Relaxed surfaces of SrLiPO4 (P63)

Miller indices refer to the conventional cell with roughly a = 8.7 Å, c = 8.1 Å. A slab's termination, or an adsorbate's site, needn't be the most stable one. Unless it was free, the lattice is the bulk crystal's, which may come from another functional.

A (11-20) slab (18 Li, 72 O, 18 P and 18 Sr atoms), relaxed in r2SCAN with the first 54 atoms held:
126
Lattice="8.1934 0 0 0 15.0963 0 0 0 28.4738" pbc="T T F"
O 0.242 9.286 11.739
O 7.694 4.254 11.797
O 0.023 14.374 11.91
Sr 1.647 2.516 12.058
Sr 5.863 2.516 12.058
Sr 2.046 7.548 12.058
Sr 6.142 7.548 12.058
Sr 1.766 12.58 12.058
Sr 5.744 12.58 12.058
O 4.119 0.722 12.205
O 3.598 10.842 12.319
O 4.339 5.81 12.377
O 2.11 4.877 12.887
P 3.562 4.968 13.405
Li 0.288 5.07 13.365
O 4.339 8.693 13.404
O 3.598 13.676 13.433
P 3.562 0.123 13.507
O 4.119 3.541 13.538
Li 0.288 0.107 13.616
Li 0.288 9.919 13.55
P 3.562 10.005 13.619
O 2.11 0.617 13.688
O 7.694 1.873 13.694
O 0.242 6.955 13.722
O 0.023 11.811 13.685
O 2.11 9.602 13.957
O 6.207 13.043 14.517
O 4.339 0.593 14.751
O 3.598 5.675 14.78
O 6.207 6.931 14.786
O 4.119 10.833 14.789
O 0.023 4.007 14.936
Li 4.385 7.441 14.857
P 7.659 12.639 14.855
Li 4.385 12.725 14.923
P 7.659 7.425 14.967
O 7.694 8.969 15.041
Li 4.385 2.478 15.109
P 7.659 2.581 15.068
O 0.242 13.951 15.07
O 6.207 2.671 15.587
O 0.242 1.738 16.097
O 7.694 11.802 16.155
O 0.023 6.826 16.268
Sr 2.046 0 16.416
Sr 6.142 0 16.416
Sr 1.766 5.032 16.416
Sr 5.744 5.032 16.416
Sr 1.647 10.064 16.416
Sr 5.863 10.064 16.416
O 4.119 8.27 16.563
O 3.598 3.294 16.677
O 4.339 13.358 16.735
O 3.906 3.11 7.709
O 4.667 7.497 7.94
Sr 5.371 4.963 8.17
O 4.971 12.378 8.191
Sr 5.819 14.569 8.227
O 2.428 12.715 8.273
Sr 5.457 9.756 8.389
O 2.291 8.001 8.812
O 4.242 0.991 9.014
P 3.643 12.258 9.039
Li 0.76 12.695 9.006
P 3.734 2.453 9.074
P 3.627 7.366 9.104
O 7.823 4.293 9.231
Li 0.58 7.712 9.224
Li 0.521 2.644 9.261
O 7.688 9.295 9.312
O 8.122 14.385 9.311
O 3.491 5.875 9.418
O 3.58 10.782 9.442
O 2.305 2.453 9.649
O 4.636 3.252 10.083
O 4.26 8.116 10.344
O 3.812 13.125 10.339
O 6.175 5.708 10.389
P 7.608 5.131 10.501
O 0.138 11.499 10.453
O 7.894 1.439 10.639
O 0.338 6.359 10.637
P 7.718 10.099 10.628
Li 4.167 15.003 10.557
P 7.637 15.015 10.635
Li 4.391 5.038 10.732
O 6.113 14.731 10.671
Li 4.221 9.899 10.899
O 6.219 10.272 11.05
O 2.122 12.372 17.424
Li 0.124 12.746 17.575
Li 0.294 2.51 17.742
O 4.434 1.189 17.837
O 3.798 6.109 17.835
P 3.541 7.629 17.839
O 2.017 7.914 17.803
P 3.621 12.546 17.846
Li 0.071 7.642 17.917
P 3.512 2.417 17.973
O 4.235 11.146 18.021
O 2.078 1.84 18.085
O 7.908 9.519 18.135
O 0.163 14.529 18.13
O 0.539 4.296 18.391
O 6.402 5.095 18.825
O 7.677 11.862 19.031
O 7.588 1.673 19.055
O 3.726 3.255 19.243
Li 4.618 4.904 19.213
O 4.026 8.26 19.162
O 3.592 13.349 19.162
Li 4.677 14.932 19.25
P 7.723 0.183 19.37
P 7.83 5.095 19.4
P 7.739 10.387 19.435
O 0.146 6.557 19.459
Li 4.857 9.95 19.468
O 6.388 14.644 19.662
Sr 1.36 12.889 20.085
Sr 1.722 8.076 20.246
O 6.525 9.93 20.201
Sr 1.274 2.585 20.303
O 0.874 10.266 20.283
O 0.57 0.051 20.533
O 8.003 4.438 20.765

A (10-11) slab (12 Li, 48 O, 12 P and 12 Sr atoms), relaxed in r2SCAN with the first 35 atoms held:
84
Lattice="8.7159 0 0 4.3579 11.1403 0 0 0 27.8903" pbc="T T F"
P 1.561 0.955 11.647
Li 7.409 1.546 12.22
O 0.261 0.414 12.286
O 7.37 6.98 12.299
Sr 4.358 9.03 12.324
O 9.545 9.388 12.443
P 2.909 5.717 12.525
O 4.21 6.532 12.462
O 2.731 0.804 12.633
O 10.38 6.606 12.705
O 5.838 0.631 12.821
Sr 4.358 2.607 13.249
Li 5.916 6.166 13.251
P 10.063 10.395 13.493
O 7.887 2.755 13.596
O 2.983 4.696 13.684
O 5.994 4.39 14.017
O 11.438 9.941 14.037
Li 7.223 10.858 14.205
O 8.397 5.026 14.42
Sr 8.716 7.531 14.364
O 5.733 9.635 14.37
P 7.368 3.885 14.513
O 9.035 10.395 14.639
Li 10.208 4.632 14.917
O 5.988 7.16 14.861
Sr 8.716 0.815 15.019
P 5.807 8.563 15.482
O 2.459 0.842 15.672
O 4.097 2.777 15.768
O 7.236 3.328 15.94
Sr 4.358 5.533 15.944
O 10.615 6.186 15.918
Li 11.515 9.324 15.87
O 1.627 3.154 16.128
O 3.19 7.675 8.123
Li 6.967 0.105 8.389
O 10.297 9.657 8.722
O 3.99 9.993 8.832
O 5.275 3.913 9.006
P 11.609 8.902 8.976
O 5.891 1.409 9.097
Li 7.006 4.533 9.103
Li 5.648 9.801 9.483
Sr 4.364 6.276 9.67
P 5.633 2.69 9.883
O 7.213 6.003 10.047
O 8.398 8.228 10.333
O 1.958 0.12 10.411
Sr 8.829 10.768 10.415
Li 2.83 3.234 10.484
O 5.904 8.096 10.523
O 11.639 8.373 10.465
O 6.909 3.077 10.695
O 4.443 2.398 10.827
P 7.249 7.366 10.79
O 2.721 4.979 11.169
O 1.361 2.445 11.289
Li 10.015 7.972 11.297
Sr 8.701 4.509 11.761
O 4.494 8.531 16.305
P 2.788 2.186 16.369
O 7.02 8.831 16.409
O 11.387 11.069 16.691
Li 5.702 2.761 16.875
O 10.19 8.42 16.997
Sr 8.766 10.629 16.986
P 10.09 6.873 17.194
O 8.63 6.453 17.349
Li 7.108 7.345 17.654
O 3 1.895 17.867
Sr 8.688 3.943 17.871
O 5.23 4.291 17.938
P 7.197 0.542 18.127
O 8.32 1.562 18.109
O 5.806 1.25 18.368
O 10.966 6.444 18.371
O 5.575 6.704 18.498
Sr 3.72 8.317 18.68
P 5.707 5.27 19.097
O 11.742 10.56 19.142
O 7.144 4.923 19.438
Sr 4.359 2.723 19.604
O 4.745 5.01 20.255

A (11-22) slab (24 Li, 96 O, 24 P and 24 Sr atoms), relaxed in r2SCAN with the first 71 atoms held:
168
Lattice="11.9624 0 0 0 15.0963 0 0 0 28.1771" pbc="T T F"
O 11.501 0.722 11.682
O 2.459 5.494 11.801
O 11.527 5.81 11.959
O 2.264 14.479 11.985
P 10.245 4.968 12.098
O 10.25 13.676 12.142
P 10.171 0.123 12.168
P 10.09 10.005 12.244
O 4.078 9.421 12.321
O 1.68 10.219 12.534
O 10.531 3.541 12.595
O 4.442 4.263 12.696
O 10.778 8.693 12.662
Li 4.857 12.618 12.67
Li 4.722 2.371 12.797
Li 4.674 7.655 12.842
Sr 6.74 10.064 12.765
Sr 0.759 12.58 12.765
Sr 0.84 2.516 12.851
Sr 6.822 5.032 12.851
O 4.565 14.503 12.881
Sr 7.013 0 13.055
P 3.208 5.091 13.091
O 9.268 5.675 13.065
Sr 1.032 7.548 13.055
O 3.097 1.421 13.244
P 3.053 10.129 13.237
P 3.127 14.973 13.167
O 9.619 10.833 13.451
O 9.796 0.593 13.585
O 3.531 11.556 13.552
Li 9.751 7.441 13.692
O 6.453 12.425 13.67
Li 9.703 12.725 13.737
O 3.583 6.403 13.804
Li 9.568 2.478 13.864
O 2.285 4.254 14.007
O 5.87 8.166 14.218
O 5.674 2.054 14.402
O 7.886 3.294 14.365
O 2.835 9.286 14.507
O 2.56 14.374 14.465
O 8.326 8.27 14.667
O 11.247 13.043 14.786
O 8.351 13.358 14.944
O 11.051 6.931 14.97
O 7.075 6.127 15.127
P 7.07 12.516 15.083
P 6.914 2.457 15.229
P 6.996 7.672 15.153
O 0.903 1.873 15.306
O 10.467 2.671 15.519
O 7.603 1.145 15.647
O 7.355 11.089 15.579
Sr 3.565 2.516 15.75
Sr 9.546 5.032 15.75
Li 1.682 5.07 15.655
O 1.267 11.811 15.681
Li 1.499 0.107 15.827
Li 1.547 9.919 15.782
Sr 9.628 10.064 15.836
Sr 3.646 12.58 15.836
O 1.39 6.955 15.866
Sr 9.819 0 16.04
Sr 3.838 7.548 16.04
P 0.033 12.639 16.076
O 6.093 13.223 16.05
P 11.84 2.581 16.222
P 11.914 7.425 16.152
O 11.884 8.969 16.229
O 6.444 3.285 16.436
Li 3.579 7.398 8.332
Li 3.575 2.198 8.436
O 0.11 2.15 8.51
O 0.015 7.652 8.483
O 0.153 11.946 8.46
O 2.337 3.519 8.571
O 2.385 8.784 8.723
O 2.226 13.534 8.687
O 5.287 12.631 8.994
O 5.228 6.961 9.092
O 2.108 6.407 9.236
P 1.34 7.76 9.233
P 1.333 2.601 9.291
P 1.2 12.619 9.338
O 7.654 2.193 9.427
O 5.104 2.423 9.35
O 7.709 11.983 9.649
O 7.71 7.057 9.749
O 2.194 1.372 9.75
Li 7.915 5.205 9.789
Sr 4.002 10.395 9.809
Sr 10.185 12.52 9.832
Li 7.701 10.097 9.885
Sr 10.225 2.499 10.006
Sr 4.025 4.906 9.96
Sr 3.918 14.598 9.969
Li 7.601 0.417 10.103
P 6.268 7.498 10.106
O 6.203 9.046 10.145
P 6.361 12.602 10.081
P 6.391 2.656 10.169
Sr 10.311 7.534 10.227
O 1.963 11.58 10.221
O 0.351 13.452 10.371
O 0.776 3.354 10.549
O 6.497 4.18 10.456
Li 0.992 0.046 10.606
Li 1.047 5.268 10.602
O 6.568 14.05 10.615
O 9.595 4.892 10.682
O 0.915 8.145 10.689
Li 0.888 10.103 10.83
O 9.056 0.575 11.205
O 5.747 11.726 11.213
O 8.88 9.622 11.339
O 11.073 10.837 11.399
O 6.252 1.886 11.51
O 5.893 6.938 11.506
O 3.39 4.921 16.476
O 0.372 3.991 16.565
O 6.601 8.157 16.581
Li 6.298 10.043 16.715
Li 6.648 14.984 16.732
Li 6.465 5.233 16.784
O 0.426 13.962 16.78
O 11.122 11.83 17.069
O 2.856 0.453 17.237
O 2.565 9.43 17.391
O 11.593 1.767 17.534
O 11.38 6.831 17.465
O 4.701 10.817 17.453
O 8.139 14.292 17.689
O 8.309 6.031 17.883
P 3.765 4.844 17.987
O 5.057 5.723 18.103
O 9.855 9.104 18.117
O 4.041 13.437 18.081
O 9.76 4.025 18.153
O 5.157 0.52 18.319
O 4.094 3.372 18.292
P 3.669 10.015 18.323
O 8.322 11.086 18.274
P 3.774 14.95 18.335
Li 9.867 2.257 18.413
Li 9.81 7.308 18.449
Sr 0.269 9.987 18.51
Sr 6.467 12.638 18.548
Li 9.892 12.396 18.679
Sr 0.615 0.033 18.845
Sr 0.213 5.029 18.788
O 2.607 5.36 18.84
Sr 6.348 2.614 18.896
P 8.919 5.062 18.969
O 4.445 8.884 18.988
O 10.207 14.423 19.044
O 8.526 1.221 19.112
Sr 6.46 7.528 19.062
P 9.087 10.027 19.128
P 8.679 14.78 19.08
O 2.907 10.953 19.298
Li 3.169 12.746 19.558
O 7.784 4.427 19.742
O 2.957 14.918 19.655
O 9.943 5.87 19.779
O 10.224 10.794 19.843
O 8.122 9.174 19.927
O 7.896 14.015 20.12
